Relaxed crystal structures

Hg2PBrCl (C2/m), relaxed in r2SCAN:
{"group": "C2/m", "cell": {"a": 8.973, "b": 8.104, "c": 7.751, "beta": 117.35}, "sites": [["Hg", "4e", 0.25, 0.25, 0], ["Hg", "4i", 0.2206, 0, 0.4263], ["P", "4i", 0.1376, 0, 0.0803], ["Br", "4h", 0, 0.2306, 0.5], ["Cl", "4i", 0.3868, 0, 0.7812]]}

CsHgBr3 (Pm-3m), relaxed in r2SCAN:
{"group": "Pm-3m", "cell": {"a": 5.599}, "sites": [["Cs", "1a", 0, 0, 0], ["Hg", "1b", 0.5, 0.5, 0.5], ["Br", "3c", 0, 0.5, 0.5]]}

HgIBr (Cmc21), relaxed in r2SCAN:
{"group": "Cmc2_1", "cell": {"a": 4.83, "b": 7.245, "c": 13.46}, "sites": [["Hg", "4a", 0, 0.345, 0], ["I", "4a", 0, 0.0769, 0.1323], ["Br", "4a", 0, 0.5973, 0.8755]]}

Cs2Hg3I6Br2 (Cm), relaxed in r2SCAN:
{"group": "Cm", "cell": {"a": 7.516, "b": 22.152, "c": 7.676, "beta": 108.25}, "sites": [["Hg", "2a", 0.376, 0, 0.135], ["Hg", "4b", 0.3193, 0.1941, 0.054], ["Br", "2a", 0.0329, 0, 0.1391], ["Br", "2a", 0.644, 0, 0.4436], ["I", "4b", 0.9156, 0.1942, -0.0898], ["I", "4b", 0.4256, 0.0936, 0.884], ["I", "4b", 0.4483, 0.1926, 0.4294], ["Cs", "4b", 0.9442, 0.126, 0.4142]]}

Hg2I3Br (R3m), relaxed in r2SCAN:
{"group": "R3m", "cell": {"a": 17.644, "c": 10.974}, "sites": [["Hg", "18c", 0.0017, 0.7513, 0.5], ["Br", "9b", 0.0821, 0.1642, 0.4208], ["I", "9b", 0.1664, 0.3328, 0.063], ["I", "18c", 0.7558, 0.7603, 0.7567]]}

Cs2Hg2I5Br (C2), relaxed in r2SCAN:
{"group": "C2", "cell": {"a": 10.17, "b": 11.632, "c": 7.975, "beta": 86.87}, "sites": [["Br", "2a", 0, 0.005, 0], ["I", "2b", 0, -0.0188, 0.5], ["Hg", "4c", 0.0708, 0.1572, 0.2528], ["I", "4c", 0.3357, 0.1958, 0.2132], ["I", "4c", 0.873, 0.3199, 0.2649], ["Cs", "4c", 0.683, 0.0182, 0.2335]]}

Cs2Hg2I5Br (C2), no spin, relaxed in r2SCAN:
{"group": "C2", "cell": {"a": 16.657, "b": 17.029, "c": 8.019, "beta": 99.8}, "sites": [["Cs", "2a", 0, 0.905, 0], ["Cs", "2a", 0, 0.3865, 0], ["Cs", "2b", 0, 0.1309, 0.5], ["Cs", "2b", 0, 0.6342, 0.5], ["Hg", "4c", 0.2807, 0.102, 0.0197], ["Hg", "4c", 0.2774, 0.9201, 0.5441], ["I", "4c", 0.1145, 0.1013, 0.9619], ["I", "4c", 0.1118, 0.9301, 0.4838], ["I", "4c", 0.3717, 0.2339, 0.1112], ["I", "4c", 0.3569, 0.7826, 0.6458], ["Br", "4c", 0.3548, 0.0375, 0.7582], ["I", "4c", 0.3482, 0.9757, 0.2531]]}

CsHg2I4Br (I222), no spin, relaxed in r2SCAN:
{"group": "I222", "cell": {"a": 11.319, "b": 11.914, "c": 14.56}, "sites": [["Hg", "8k", 0.1484, 0.1477, 0.0995], ["I", "8k", 0.2898, 0.2667, 0.215], ["Br", "4e", 0.2887, 0, 0], ["I", "4g", 0, 0.2972, 0], ["I", "4i", 0, 0, 0.1978], ["Cs", "4j", 0, 0.5, 0.285]]}

Cs2Hg2I5Br (P1), relaxed in r2SCAN:
{"group": "P1", "cell": {"a": 7.629, "b": 8.907, "c": 8.034, "alpha": 76.41, "beta": 108.93, "gamma": 90.25}, "sites": [["Hg", "1a", 0.32, 0.14, 0.06], ["Hg", "1a", 0.8496, 0.8351, 0.1378], ["I", "1a", 0.9108, 0.1363, 0.9497], ["I", "1a", 0.4383, 0.8436, 1.0318], ["Br", "1a", 0.3459, 0.3599, 0.7916], ["I", "1a", 0.9453, 0.5894, 1.0239], ["I", "1a", 0.457, 0.1707, 0.411], ["I", "1a", 0.9778, 0.8077, 0.5103], ["Cs", "1a", 0.9678, 0.2575, 0.4404], ["Cs", "1a", 0.5031, 0.714, 0.5905]]}

Cs2Hg2I5Br (P1), no spin, relaxed in r2SCAN:
{"group": "P1", "cell": {"a": 7.526, "b": 9.469, "c": 7.877, "alpha": 76.8, "beta": 110.34, "gamma": 88.61}, "sites": [["Hg", "1a", 0.315, 0.137, 0.06], ["Hg", "1a", 0.8639, 0.8433, 0.1496], ["Br", "1a", 0.9168, 0.1097, 0.9629], ["I", "1a", 0.4426, 0.8621, 0.0227], ["I", "1a", 0.2949, 0.3833, 0.7891], ["I", "1a", 0.9699, 0.6069, 0.0454], ["I", "1a", 0.4455, 0.1452, 0.4314], ["I", "1a", 0.9911, 0.8327, 0.527], ["Cs", "1a", 0.9246, 0.2522, 0.3853], ["Cs", "1a", 0.5144, 0.72, 0.5842]]}

Cs2Hg2I5Br (P1), relaxed in r2SCAN:
{"group": "P1", "cell": {"a": 7.57, "b": 7.636, "c": 8.41, "alpha": 90.18, "beta": 89.56, "gamma": 98.83}, "sites": [["I", "1a", 0.012, 0.988, 0], ["I", "1a", 0.065, 1.0462, 0.4953], ["Hg", "1a", 0.9389, 0.2472, 0.2412], ["Hg", "1a", 0.8105, 0.1159, 0.7434], ["Br", "1a", 0.1503, 0.5474, 0.2121], ["I", "1a", 0.4884, 0.8946, 0.7303], ["I", "1a", 0.5704, 0.2183, 0.2423], ["I", "1a", 0.8422, 0.482, 0.7406], ["Cs", "1a", 0.6665, 0.7211, 0.3135], ["Cs", "1a", 0.3345, 0.3811, 0.8311]]}
